Relaxed structures: I4/mmm WSi2(001) on P63/mmc BaNiO3(11-20)

9 cells of WSi2(001) on 2 of BaNiO3(11-20), with [010] along [0001]; the film is strained by +1.2% and −0.9% in the plane and +0.1% along its normal. The learned potential PET-MAD placed the film on the substrate, for up to three pairs of terminations. DFT then relaxed up to 6 Å on each side of the interface, with the rest of the substrate held and the rest of the film rigid, and the same atoms of each slab alone.

The strained slab of I4/mmm WSi2(001) alone (54 Si and 27 W atoms), relaxed in r2SCAN+rVV10:
81
Lattice="9.5271 0 0 0 9.7264 0 0 0 24" pbc="T T F"
Si 1.819 3.236 6.913
Si 4.994 3.236 6.913
Si 8.17 3.236 6.913
Si 1.819 6.478 6.913
Si 4.994 6.478 6.913
Si 8.17 6.478 6.913
Si 1.819 9.72 6.913
Si 4.994 9.72 6.913
Si 8.17 9.72 6.913
W 0.231 1.615 8.125
W 3.406 1.615 8.125
W 6.582 1.615 8.125
W 0.231 4.857 8.125
W 3.406 4.857 8.125
W 6.582 4.857 8.125
W 0.231 8.099 8.125
W 3.406 8.099 8.125
W 6.582 8.099 8.125
Si 1.819 3.236 9.409
Si 4.994 3.236 9.409
Si 8.17 3.236 9.409
Si 1.819 6.478 9.409
Si 4.994 6.478 9.409
Si 8.17 6.478 9.409
Si 1.819 9.72 9.409
Si 4.994 9.72 9.409
Si 8.17 9.72 9.409
Si 0.231 1.615 10.707
Si 3.406 1.615 10.707
Si 6.582 1.615 10.707
Si 0.231 4.857 10.707
Si 3.406 4.857 10.707
Si 6.582 4.857 10.707
Si 0.231 8.099 10.707
Si 3.406 8.099 10.707
Si 6.582 8.099 10.707
W 1.819 3.236 12
W 4.994 3.236 12
W 8.17 3.236 12
W 1.819 6.478 12
W 4.994 6.478 12
W 8.17 6.478 12
W 1.819 9.72 12
W 4.994 9.72 12
W 8.17 9.72 12
Si 0.232 1.614 13.287
Si 3.408 1.614 13.287
Si 6.583 1.614 13.287
Si 0.232 4.856 13.287
Si 3.408 4.856 13.287
Si 6.583 4.856 13.287
Si 0.232 8.098 13.287
Si 3.408 8.098 13.287
Si 6.583 8.098 13.287
Si 1.823 3.234 14.592
Si 4.998 3.234 14.592
Si 8.174 3.234 14.592
Si 1.823 6.476 14.592
Si 4.998 6.476 14.592
Si 8.174 6.476 14.592
Si 1.823 9.718 14.592
Si 4.998 9.718 14.592
Si 8.174 9.718 14.592
W 0.234 1.614 15.842
W 3.41 1.614 15.842
W 6.585 1.614 15.842
W 0.234 4.856 15.842
W 3.41 4.856 15.842
W 6.585 4.856 15.842
W 0.234 8.098 15.842
W 3.41 8.098 15.842
W 6.585 8.098 15.842
Si 1.825 3.233 17.115
Si 5.001 3.233 17.115
Si 8.177 3.233 17.115
Si 1.825 6.475 17.115
Si 5.001 6.475 17.115
Si 8.177 6.475 17.115
Si 1.825 9.718 17.115
Si 5.001 9.718 17.115
Si 8.177 9.718 17.115
